Relaxed surfaces of W10C9Ga2 (P-6m2)

Miller indices refer to the conventional cell with roughly a = 2.9 Å, c = 32.4 Å. A slab's termination, or an adsorbate's site, needn't be the most stable one. Unless it was free, the lattice is the bulk crystal's, which may come from another functional.

A (0001) slab (9 C, 2 Ga and 10 W atoms), relaxed in r2SCAN:
21
Lattice="2.9095 0 0 -1.4548 2.5197 0 0 0 44.6112" pbc="T T F"
Ga 0 0 7.301
W 1.455 0.84 9.567
C 0 1.68 10.932
W 1.455 0.84 12.381
C 0 1.68 13.783
W 1.455 0.84 15.22
C 0 1.68 16.626
W 1.455 0.84 18.054
C 0 1.68 19.467
W 1.455 0.84 20.889
C 0 1.68 22.306
W 1.455 0.84 23.723
C 0 1.68 25.145
W 1.455 0.84 26.557
C 0 1.68 27.985
W 1.455 0.84 29.392
C 0 1.68 30.829
W 1.455 0.84 32.23
C 0 1.68 33.679
W 1.455 0.84 35.045
Ga 0 0 37.31

A (0001) slab with O added as an adsorbate (63 C, 14 Ga, 1 O and 70 W atoms), relaxed in r2SCAN with the first 77 atoms held:
148
Lattice="-1.4548 7.5592 0 -7.2738 2.5197 0 0 0 44.6112" pbc="T T F"
Ga 0 0 6.051
Ga -4.364 2.52 6.051
Ga -1.455 2.52 6.051
Ga -5.819 5.039 6.051
Ga -2.91 5.039 6.051
Ga -7.274 7.559 6.051
Ga -4.364 7.559 6.051
W -1.455 0.84 8.317
W -5.819 3.36 8.317
W -2.91 3.36 8.317
W -7.274 5.879 8.317
W -4.364 5.879 8.317
W -1.455 5.879 8.317
W -5.819 8.399 8.317
C -2.91 1.68 9.682
C -7.274 4.2 9.682
C -4.364 4.2 9.682
C -1.455 4.2 9.682
C -5.819 6.719 9.682
C -2.91 6.719 9.682
C -7.274 9.239 9.682
W -1.455 0.84 11.131
W -5.819 3.36 11.131
W -2.91 3.36 11.131
W -7.274 5.879 11.131
W -4.364 5.879 11.131
W -1.455 5.879 11.131
W -5.819 8.399 11.131
C -2.91 1.68 12.533
C -7.274 4.2 12.533
C -4.364 4.2 12.533
C -1.455 4.2 12.533
C -5.819 6.719 12.533
C -2.91 6.719 12.533
C -7.274 9.239 12.533
W -1.455 0.84 13.97
W -5.819 3.36 13.97
W -2.91 3.36 13.97
W -7.274 5.879 13.97
W -4.364 5.879 13.97
W -1.455 5.879 13.97
W -5.819 8.399 13.97
C -2.91 1.68 15.376
C -7.274 4.2 15.376
C -4.364 4.2 15.376
C -1.455 4.2 15.376
C -5.819 6.719 15.376
C -2.91 6.719 15.376
C -7.274 9.239 15.376
W -1.455 0.84 16.804
W -5.819 3.36 16.804
W -2.91 3.36 16.804
W -7.274 5.879 16.804
W -4.364 5.879 16.804
W -1.455 5.879 16.804
W -5.819 8.399 16.804
C -2.91 1.68 18.217
C -7.274 4.2 18.217
C -4.364 4.2 18.217
C -1.455 4.2 18.217
C -5.819 6.719 18.217
C -2.91 6.719 18.217
C -7.274 9.239 18.217
W -1.455 0.84 19.639
W -5.819 3.36 19.639
W -2.91 3.36 19.639
W -7.274 5.879 19.639
W -4.364 5.879 19.639
W -1.455 5.879 19.639
W -5.819 8.399 19.639
C -2.91 1.68 21.056
C -7.274 4.2 21.056
C -4.364 4.2 21.056
C -1.455 4.2 21.056
C -5.819 6.719 21.056
C -2.91 6.719 21.056
C -7.274 9.239 21.056
W -1.455 0.84 22.473
W -5.819 3.36 22.473
W -2.91 3.36 22.473
W -7.274 5.879 22.473
W -4.364 5.879 22.473
W -1.455 5.879 22.473
W -5.819 8.399 22.473
C -2.91 1.68 23.896
C -7.274 4.2 23.895
C -4.364 4.2 23.895
C -1.455 4.2 23.895
C -5.819 6.719 23.895
C -2.91 6.719 23.895
C -7.274 9.239 23.895
W -1.455 0.84 25.308
W -5.819 3.36 25.307
W -2.91 3.36 25.308
W -7.274 5.879 25.307
W -4.364 5.879 25.307
W -1.455 5.879 25.307
W -5.819 8.399 25.308
C -2.91 1.68 26.736
C -7.274 4.199 26.736
C -4.364 4.2 26.736
C -1.455 4.199 26.736
C -5.819 6.719 26.736
C -2.91 6.72 26.736
C -7.274 9.239 26.736
W -1.455 0.84 28.144
W -5.819 3.359 28.143
W -2.91 3.359 28.144
W -7.274 5.879 28.143
W -4.364 5.88 28.143
W -1.455 5.879 28.141
W -5.819 8.399 28.144
C -2.91 1.68 29.584
C -7.273 4.199 29.581
C -4.364 4.201 29.581
C -1.455 4.198 29.579
C -5.82 6.719 29.581
C -2.91 6.72 29.579
C -7.273 9.239 29.579
W -1.456 0.841 30.985
W -5.818 3.361 30.983
W -2.91 3.358 30.985
W -7.273 5.877 30.983
W -4.366 5.88 30.983
W -1.455 5.879 30.974
W -5.817 8.399 30.985
C -7.262 4.194 32.431
C -4.365 4.213 32.431
C -1.458 4.194 32.424
C -5.83 6.712 32.431
C -2.913 6.725 32.424
C -7.267 9.239 32.424
C -2.91 1.68 32.456
W -1.423 0.831 33.805
W -5.805 3.352 33.803
W -2.918 3.392 33.805
W -7.287 5.871 33.803
W -4.365 5.895 33.803
W -1.455 5.879 33.768
W -5.842 8.376 33.805
Ga -4.337 2.482 36.033
Ga -1.501 2.515 36.033
Ga -2.867 5.038 36.025
Ga -1.477 7.523 36.025
Ga -7.294 7.596 36.025
Ga -4.345 7.601 36.033
Ga -5.819 5.039 36.08
O -2.91 1.68 37.105

A (0001) slab with O added as an adsorbate (63 C, 14 Ga, 1 O and 70 W atoms), relaxed in r2SCAN with the first 77 atoms held:
148
Lattice="-1.4548 7.5592 0 -7.2738 2.5197 0 0 0 44.6112" pbc="T T F"
Ga 0 0 6.051
Ga -4.364 2.52 6.051
Ga -1.455 2.52 6.051
Ga -5.819 5.039 6.051
Ga -2.91 5.039 6.051
Ga -7.274 7.559 6.051
Ga -4.364 7.559 6.051
W -1.455 0.84 8.317
W -5.819 3.36 8.317
W -2.91 3.36 8.317
W -7.274 5.879 8.317
W -4.364 5.879 8.317
W -1.455 5.879 8.317
W -5.819 8.399 8.317
C -2.91 1.68 9.682
C -7.274 4.2 9.682
C -4.364 4.2 9.682
C -1.455 4.2 9.682
C -5.819 6.719 9.682
C -2.91 6.719 9.682
C -7.274 9.239 9.682
W -1.455 0.84 11.131
W -5.819 3.36 11.131
W -2.91 3.36 11.131
W -7.274 5.879 11.131
W -4.364 5.879 11.131
W -1.455 5.879 11.131
W -5.819 8.399 11.131
C -2.91 1.68 12.533
C -7.274 4.2 12.533
C -4.364 4.2 12.533
C -1.455 4.2 12.533
C -5.819 6.719 12.533
C -2.91 6.719 12.533
C -7.274 9.239 12.533
W -1.455 0.84 13.97
W -5.819 3.36 13.97
W -2.91 3.36 13.97
W -7.274 5.879 13.97
W -4.364 5.879 13.97
W -1.455 5.879 13.97
W -5.819 8.399 13.97
C -2.91 1.68 15.376
C -7.274 4.2 15.376
C -4.364 4.2 15.376
C -1.455 4.2 15.376
C -5.819 6.719 15.376
C -2.91 6.719 15.376
C -7.274 9.239 15.376
W -1.455 0.84 16.804
W -5.819 3.36 16.804
W -2.91 3.36 16.804
W -7.274 5.879 16.804
W -4.364 5.879 16.804
W -1.455 5.879 16.804
W -5.819 8.399 16.804
C -2.91 1.68 18.217
C -7.274 4.2 18.217
C -4.364 4.2 18.217
C -1.455 4.2 18.217
C -5.819 6.719 18.217
C -2.91 6.719 18.217
C -7.274 9.239 18.217
W -1.455 0.84 19.639
W -5.819 3.36 19.639
W -2.91 3.36 19.639
W -7.274 5.879 19.639
W -4.364 5.879 19.639
W -1.455 5.879 19.639
W -5.819 8.399 19.639
C -2.91 1.68 21.056
C -7.274 4.2 21.056
C -4.364 4.2 21.056
C -1.455 4.2 21.056
C -5.819 6.719 21.056
C -2.91 6.719 21.056
C -7.274 9.239 21.056
W -1.455 0.84 22.473
W -5.819 3.36 22.473
W -2.909 3.36 22.473
W -7.274 5.879 22.473
W -4.364 5.879 22.473
W -1.455 5.879 22.473
W -5.819 8.399 22.473
C -2.909 1.68 23.895
C -7.274 4.199 23.895
C -4.364 4.199 23.895
C -1.455 4.199 23.895
C -5.819 6.719 23.895
C -2.909 6.719 23.895
C -7.274 9.239 23.895
W -1.454 0.84 25.308
W -5.819 3.359 25.308
W -2.909 3.359 25.308
W -7.274 5.879 25.308
W -4.364 5.879 25.308
W -1.455 5.879 25.308
W -5.819 8.399 25.308
C -2.909 1.679 26.736
C -7.274 4.199 26.736
C -4.364 4.199 26.736
C -1.455 4.2 26.736
C -5.819 6.719 26.736
C -2.909 6.719 26.736
C -7.274 9.239 26.736
W -1.454 0.839 28.144
W -5.819 3.359 28.144
W -2.909 3.359 28.143
W -7.274 5.879 28.143
W -4.364 5.878 28.143
W -1.455 5.879 28.144
W -5.818 8.399 28.143
C -2.908 1.679 29.579
C -7.273 4.198 29.581
C -4.365 4.198 29.579
C -1.455 4.201 29.579
C -5.819 6.719 29.576
C -2.909 6.719 29.581
C -7.274 9.238 29.581
W -1.451 0.838 30.986
W -5.821 3.356 30.986
W -2.909 3.359 30.981
W -7.275 5.879 30.98
W -4.364 5.877 30.98
W -1.455 5.883 30.986
W -5.818 8.399 30.979
C -2.9 1.679 32.428
C -7.264 4.206 32.439
C -4.368 4.19 32.428
C -1.459 4.207 32.428
C -5.819 6.718 32.409
C -2.921 6.723 32.438
C -7.272 9.226 32.438
W -1.45 0.862 33.819
W -5.802 3.342 33.82
W -2.909 3.359 33.761
W -7.27 5.906 33.789
W -4.389 5.869 33.787
W -1.477 5.873 33.819
W -5.796 8.38 33.786
Ga -4.471 2.405 36.048
Ga -2.943 5.181 36.043
Ga -1.304 2.47 36.053
Ga -5.93 4.993 36.053
Ga -4.269 7.479 36.054
Ga -7.253 7.672 36.052
Ga -7.269 2.519 36.158
O -2.908 3.355 36.738
